Relaxed structures: P63/mmc La(0001) on Fm-3m InTe(111)

4 cells of La(0001) on 3 of InTe(111), with [2-1-10] along [1-21]; the film is strained by +1.2% and +1.2% in the plane and −1.3% along its normal. The learned potential PET-MAD placed the film on the substrate, for up to three pairs of terminations. DFT then relaxed up to 6 Å on each side of the interface, with the rest of the substrate held and the rest of the film rigid, and the same atoms of each slab alone.

The interface (In12La16Te12), relaxed in r2SCAN+rVV10:
40
Lattice="0 7.5903 0 -6.5734 -3.7952 0 0 0 38.4" pbc="T T F"
In -6.567 -1.264 7.314
In -4.376 2.531 7.314
In -2.185 6.326 7.314
Te -6.573 1.264 9.26
Te -2.19 1.264 9.26
Te -4.381 5.059 9.26
In -4.38 -0.003 11.061
In -6.572 3.793 11.061
In -2.189 3.793 11.061
Te -2.191 -1.265 12.886
Te -4.382 2.53 12.886
Te 0 2.53 12.886
In -4.382 -2.53 14.675
In -2.191 1.265 14.675
In 0 5.06 14.675
Te -4.332 -0.067 16.51
Te -0.022 7.524 16.509
Te -2.19 3.842 16.573
In -6.547 -1.318 18.23
In -2.188 -1.263 18.322
In -4.403 2.461 18.252
Te -6.492 0.912 20.435
Te -2.159 1.804 20.425
Te -4.358 4.688 20.445
La -2.112 -0.868 21.657
La -5.994 -1.721 22.687
La -4.857 1.961 22.768
La -2.253 3.832 22.863
La -0.05 6.903 25.301
La -3.194 1.055 25.392
La -3.592 5.195 25.384
La -0.142 3.267 25.816
La -4.653 -0.134 28.569
La -1.367 1.763 28.569
La -4.653 3.661 28.569
La -1.367 5.559 28.569
La -3.572 -2.026 31.311
La -0.285 -0.128 31.311
La -3.572 1.77 31.311
La -0.285 3.667 31.311

The strained slab of P63/mmc La(0001) alone (La16), relaxed in r2SCAN+rVV10:
16
Lattice="0 7.5903 0 -6.5734 -3.7952 0 0 0 22.4" pbc="T T F"
La -5.491 1.15 6.933
La -5.466 -2.622 6.981
La -2.233 -0.755 6.978
La -2.208 3.06 6.995
La -6.566 3.035 9.736
La -6.553 -0.76 9.756
La -3.286 1.115 9.75
La -3.282 4.933 9.78
La -4.459 -0.65 12.814
La -1.173 1.248 12.814
La -4.459 3.145 12.814
La -1.173 5.043 12.814
La -3.378 1.254 15.556
La -0.091 3.152 15.556
La -3.378 5.049 15.556
La -0.091 6.947 15.556

The interface (In12La16Te12), relaxed in r2SCAN+rVV10:
40
Lattice="0 7.5903 0 -6.5734 -3.7952 0 0 0 38.4" pbc="T T F"
Te -2.194 1.25 7.385
Te -4.385 5.045 7.385
Te -0.003 5.045 7.385
In -4.383 -0.016 8.767
In -2.191 3.779 8.767
In 0 7.574 8.767
Te -2.193 -1.262 10.862
Te -4.384 2.534 10.862
Te -0.002 2.534 10.862
In -4.382 -2.53 12.527
In -2.191 1.265 12.527
In 0 5.06 12.527
Te -4.382 0 14.316
Te 0 0 14.316
Te -2.191 3.795 14.316
In -4.45 2.568 16.093
In -2.206 6.236 16.106
In -6.518 -1.243 16.174
Te -2.272 1.219 17.859
Te -4.316 4.969 18.305
Te -0.011 5.162 18.262
In -4.402 -0.026 19.713
In -0.251 0.461 19.796
In -1.815 3.326 19.79
La -3.968 4.647 21.774
La -0.075 5.525 21.765
La -3.186 0.612 22.595
La -0.427 2.245 22.641
La -4.741 2.459 25.131
La -1.327 0.332 25.236
La -1.654 4.325 25.154
La -4.729 -1.346 25.286
La -3.747 0.446 28.226
La -0.46 2.344 28.226
La -3.747 4.241 28.226
La -0.46 6.139 28.226
La -5.952 -3.343 30.968
La -2.665 -1.445 30.968
La -5.952 0.453 30.968
La -2.665 2.35 30.968
